Relaxed point defects in HfZrN2 (R-3m)

Each is one defect in a periodic cell, named by the atoms that it adds and removes. Nearby atoms may have rearranged, and its site needn't be the most stable one. Unless it was free, the lattice is the bulk crystal's, which may come from another functional.

One interstitial H atom (HHf13N26Zr13), relaxed in r2SCAN with the lattice free:
53
Lattice="-4.8267 -4.6445 5.3078 -6.4355 1.8578 -5.3078 -9.6533 -9.2889 -5.3078" pbc="T T T"
N -14.381 -6.459 -9.409
H -16.089 -7.442 -8.595
Zr -14.497 -8.364 -7.982
Zr -12.858 -5.573 -7.971
Zr -11.262 -2.797 -7.955
N -17.688 -10.212 -6.59
N -12.891 -7.442 -6.59
N -11.26 -4.652 -6.576
N -9.658 -1.868 -6.576
N -16.089 -7.442 -6.456
Hf -16.085 -9.304 -5.304
Hf -12.877 -9.303 -5.329
Hf -14.479 -6.507 -5.304
Hf -11.269 -6.502 -5.332
Hf -9.657 -3.728 -5.323
Hf -8.051 -0.95 -5.332
Hf -6.436 1.847 -5.295
N -16.084 -11.162 -4.058
N -14.48 -8.372 -4.053
N -11.359 -8.312 -4.101
N -12.869 -5.577 -4.058
N -11.262 -2.797 -4.055
N -8.051 -2.799 -4.058
N -6.438 -0.124 -4.101
N -9.656 -5.596 -4.05
Zr -14.482 -10.232 -2.655
Zr -11.248 -10.218 -2.674
Zr -9.651 -7.46 -2.674
Zr -12.887 -7.436 -2.663
Zr -11.265 -4.653 -2.662
Zr -8.047 -4.652 -2.655
Zr -9.654 -1.872 -2.662
Zr -6.433 -1.886 -2.663
N -14.48 -12.097 -1.264
N -12.857 -9.297 -1.284
N -11.252 -6.53 -1.282
N -8.049 -6.527 -1.284
N -9.663 -3.721 -1.264
N -6.434 -3.73 -1.268
N -4.836 -0.929 -1.284
Hf -12.871 -11.151 -0.021
Hf -11.268 -8.372 0.003
Hf -9.648 -5.587 -0.021
Hf -6.435 -5.58 -0.016
Hf -8.032 -2.797 -0.024
Hf -4.823 -2.8 -0.016
N -11.264 -10.227 1.255
N -9.652 -7.441 1.255
N -8.054 -4.647 1.258
N -3.207 -1.865 1.258
Zr -6.432 -3.725 2.646
Zr -8.041 -6.513 2.652
N -6.426 -5.579 4.044

One interstitial F atom (FHf16N32Zr16), relaxed in r2SCAN with the lattice free:
65
Lattice="-6.4634 -3.7317 -5.3166 0 -7.4633 5.3166 -6.4634 3.7317 5.3166" pbc="T T T"
Zr -7.964 -4.73 -2.622
N -6.45 -9.324 -1.282
N -8.081 -6.519 -1.273
N -4.829 -6.54 -1.259
N -6.473 -3.734 -1.273
N -3.228 -3.743 -1.282
N -11.299 -0.944 -1.273
N -8.084 -0.944 -1.273
N -4.835 -0.928 -1.25
N -1.622 -0.928 -1.25
N -9.692 -3.732 -1.041
Hf -8.06 -8.383 -0.022
Hf -9.692 -5.604 0.02
Hf -6.45 -5.604 -0.012
Hf -11.313 -2.796 0.02
Hf -8.07 -2.796 0.02
Hf -4.848 -2.82 -0.022
N -7.879 -10.149 1.183
N -3.228 -2.093 1.183
N -6.454 -7.458 1.257
N -8.069 -4.669 1.27
N -4.846 -4.674 1.257
N -9.692 -1.858 1.27
N -6.448 -1.86 1.257
F -3.228 -0.001 2.01
Zr -6.433 -9.315 2.654
Zr -3.228 -9.311 2.651
Zr -9.692 -9.201 2.695
Zr -11.291 -6.528 2.664
Zr -8.092 -6.528 2.664
Zr -4.827 -6.541 2.651
Zr -1.629 -6.541 2.651
Zr -3.228 -3.763 2.654
Zr -12.913 -3.72 2.664
Zr -9.692 -3.732 2.676
Zr -6.47 -3.72 2.664
Zr -4.955 -0.998 2.695
Zr -11.313 -0.949 2.664
Zr -8.07 -0.949 2.664
N -6.469 -5.593 4.034
N -4.839 -2.787 4.044
N -6.447 -0.002 4.044
N -9.692 -5.581 4.058
N -3.228 -5.609 4.066
N -8.091 -2.808 4.058
Hf -3.228 -7.464 5.222
Hf -12.903 -7.457 5.295
Hf -9.692 -7.453 5.305
Hf -6.48 -7.457 5.295
Hf -11.289 -4.655 5.304
Hf -8.094 -4.655 5.304
Hf -4.86 -4.651 5.295
Hf -9.692 -1.888 5.304
Hf -6.469 -1.872 5.305
Hf -8.072 0.911 5.295
N -5.041 -6.418 6.5
N -11.299 -6.529 6.573
N -8.084 -6.529 6.573
N -9.692 -3.732 6.563
N -6.466 -3.726 6.573
N -3.228 -3.746 6.574
N -8.073 -0.942 6.573
N -4.851 -0.938 6.586
N -6.472 1.872 6.574
Zr -6.486 -5.583 7.97

One interstitial O atom (Hf16N32OZr16), relaxed in r2SCAN with the lattice free:
65
Lattice="-6.4704 -3.7357 -5.3027 0 -7.4714 5.3027 -6.4704 3.7357 5.3027" pbc="T T T"
Zr -8.046 -4.692 -2.637
N -6.452 -9.331 -1.282
N -8.083 -6.513 -1.281
N -4.844 -6.541 -1.264
N -6.488 -3.75 -1.281
N -3.232 -3.754 -1.282
N -11.298 -0.946 -1.281
N -8.107 -0.946 -1.281
N -4.83 -0.923 -1.247
N -1.634 -0.923 -1.247
N -9.702 -3.736 -1.001
Hf -8.071 -8.394 -0.025
Hf -9.702 -5.613 0.019
Hf -6.463 -5.606 -0.007
Hf -11.328 -2.798 0.019
Hf -8.077 -2.798 0.019
Hf -4.853 -2.82 -0.025
N -7.847 -10.137 1.178
N -3.232 -2.143 1.178
N -6.454 -7.464 1.251
N -8.076 -4.675 1.275
N -4.85 -4.685 1.251
N -9.702 -1.859 1.275
N -6.445 -1.856 1.277
O -3.232 -0.001 1.993
Zr -9.702 -9.296 2.665
Zr -6.439 -9.324 2.654
Zr -3.232 -9.33 2.652
Zr -11.316 -6.537 2.652
Zr -8.088 -6.537 2.652
Zr -4.841 -6.543 2.652
Zr -1.623 -6.543 2.652
Zr -3.232 -3.768 2.654
Zr -12.934 -3.734 2.652
Zr -9.702 -3.736 2.665
Zr -6.47 -3.734 2.652
Zr -4.887 -0.957 2.665
Zr -11.32 -0.939 2.652
Zr -8.084 -0.939 2.652
N -9.702 -5.598 4.039
N -6.482 -5.596 4.021
N -8.09 -2.806 4.039
N -4.851 -2.778 4.022
N -6.446 -0.014 4.022
N -3.232 -5.627 4.056
Hf -12.92 -7.466 5.278
Hf -9.702 -7.468 5.295
Hf -6.484 -7.466 5.278
Hf -3.232 -7.472 5.275
Hf -11.303 -4.661 5.286
Hf -8.101 -4.661 5.286
Hf -4.863 -4.658 5.278
Hf -9.702 -1.888 5.286
Hf -6.471 -1.871 5.295
Hf -8.081 0.915 5.278
N -5.087 -6.401 6.481
N -11.306 -6.532 6.554
N -8.098 -6.532 6.554
N -3.232 -3.761 6.58
N -9.702 -3.736 6.557
N -6.479 -3.728 6.554
N -8.083 -0.95 6.554
N -4.858 -0.94 6.578
N -6.488 1.88 6.58
Zr -6.495 -5.588 7.956

One interstitial C atom (CHf16N32Zr16), relaxed in r2SCAN with the lattice free:
65
Lattice="-6.4867 -3.7018 -5.3035 0 -7.4522 5.3375 -6.4867 3.7018 5.3035" pbc="T T T"
Zr -6.343 -1.929 -2.611
N -8.106 -6.522 -1.28
N -3.233 -3.753 -1.265
N -9.744 -3.741 -1.254
N -6.469 -3.741 -1.254
N -11.362 -0.969 -1.263
N -4.851 -0.969 -1.263
N -1.62 -0.953 -1.267
N -8.106 -0.965 -1.088
Hf -6.469 -5.596 -0.016
Hf -8.106 -2.811 0.003
Hf -4.839 -2.827 0.029
Hf -3.228 -0.056 -0.02
Hf -9.737 -0.03 0.009
Hf -6.476 -0.03 0.009
N -6.303 -7.367 1.211
N -8.106 -4.75 1.277
N -4.858 -4.698 1.254
N -9.73 -1.913 1.264
N -6.483 -1.913 1.264
N -3.24 -1.893 1.255
C -1.62 0.903 1.293
N -8.106 -8.895 1.826
Zr -8.106 -6.746 2.597
Zr -3.255 -3.743 2.626
Zr -11.338 -0.991 2.648
Zr -4.875 -0.991 2.648
Zr -1.62 -1.002 2.624
Zr -9.679 1.827 2.644
Zr -6.533 1.827 2.644
Zr -4.832 -6.531 2.664
Zr -9.708 -3.783 2.656
Zr -6.505 -3.783 2.656
Zr -8.106 -0.996 2.66
Zr -3.384 1.773 2.693
N -9.7 -5.671 4.012
N -6.513 -5.671 4.012
N -12.962 -5.61 4.03
N -3.251 -5.61 4.03
N -11.333 -2.842 4.028
N -8.106 -2.848 4.04
N -4.88 -2.842 4.028
N -6.494 -0.051 4.038
Hf -1.62 -4.672 5.164
Hf -11.346 -4.683 5.307
Hf -8.106 -4.714 5.275
Hf -4.867 -4.683 5.307
Hf -9.71 -1.921 5.283
Hf -6.503 -1.921 5.283
Hf -3.258 -1.894 5.287
Hf -8.106 0.867 5.294
Hf -4.887 0.875 5.333
Hf -6.498 3.646 5.283
N -3.423 -3.665 6.514
N -11.32 -6.553 6.593
N -8.106 -6.571 6.585
N -4.893 -6.553 6.593
N -9.712 -3.778 6.559
N -6.501 -3.778 6.559
N -8.106 -0.984 6.553
N -4.868 -0.996 6.557
N -6.486 1.809 6.558
Zr -8.106 -2.85 7.95
Zr -6.471 -0.041 7.929
Zr -4.894 -2.83 7.968

One interstitial B atom (BHf16N32Zr16), relaxed in r2SCAN with the lattice free:
65
Lattice="-6.4543 -3.7725 -5.3116 -0.0399 -7.4759 5.3116 -6.4564 3.7275 5.3464" pbc="T T T"
Zr -4.835 -4.539 -2.598
N -6.52 -9.368 -1.25
N -9.695 -3.767 -1.266
N -3.257 -3.717 -1.25
N -8.081 -0.932 -1.258
N -4.855 -0.93 -1.25
N -1.626 -0.927 -1.256
N -8.114 -6.588 -1.231
N -6.462 -3.726 -1.231
N -4.885 -6.544 -1.051
Hf -4.89 -8.433 0.021
Hf -6.477 -5.625 0.035
Hf -3.252 -5.595 0.021
Hf -8.076 -2.813 -0.006
Hf -4.851 -2.785 0.04
Hf -1.644 -2.775 -0.006
N -9.5 -1.765 1.225
N -6.515 -7.48 1.279
N -8.16 -4.653 1.296
N -4.889 -4.664 1.279
N -6.482 -1.857 1.274
N -3.256 -1.862 1.272
B -12.874 -1.932 1.381
N -11.665 -2.63 1.878
Zr -9.899 -3.65 2.612
Zr -1.66 -0.907 2.647
Zr -6.524 -9.312 2.673
Zr -3.245 -9.311 2.668
Zr -1.669 -6.581 2.668
Zr -8.126 -6.535 2.677
Zr -4.901 -6.535 2.677
Zr -0.142 -3.818 2.714
Zr -6.513 -3.742 2.677
Zr -3.307 -3.741 2.673
Zr -8.07 -0.917 2.695
Zr -4.852 -0.949 2.652
N -11.327 -8.434 4.034
N -9.754 -5.571 4.034
N -8.162 -2.814 4.034
N -6.47 -0.02 4.034
N -6.515 -5.603 4.06
N -3.277 -5.604 4.061
N -4.888 -2.81 4.053
Hf -4.851 0.935 5.191
Hf -9.709 -7.492 5.326
Hf -6.515 -7.459 5.309
Hf -3.297 -7.461 5.311
Hf -0.075 -7.463 5.306
Hf -8.133 -4.669 5.306
Hf -4.907 -4.675 5.309
Hf -6.476 -1.892 5.326
Hf -3.258 -1.874 5.306
Hf -1.669 -4.68 5.351
N -4.877 -1.165 6.536
N -11.322 -6.529 6.627
N -8.121 -6.531 6.584
N -4.894 -6.539 6.581
N -1.671 -6.523 6.584
N -9.737 -3.743 6.616
N -6.514 -3.748 6.584
N -3.289 -3.732 6.585
N -8.116 -0.977 6.627
Zr -6.52 -5.6 7.966
Zr -3.259 -5.598 7.964
Zr -4.896 -2.827 8.006
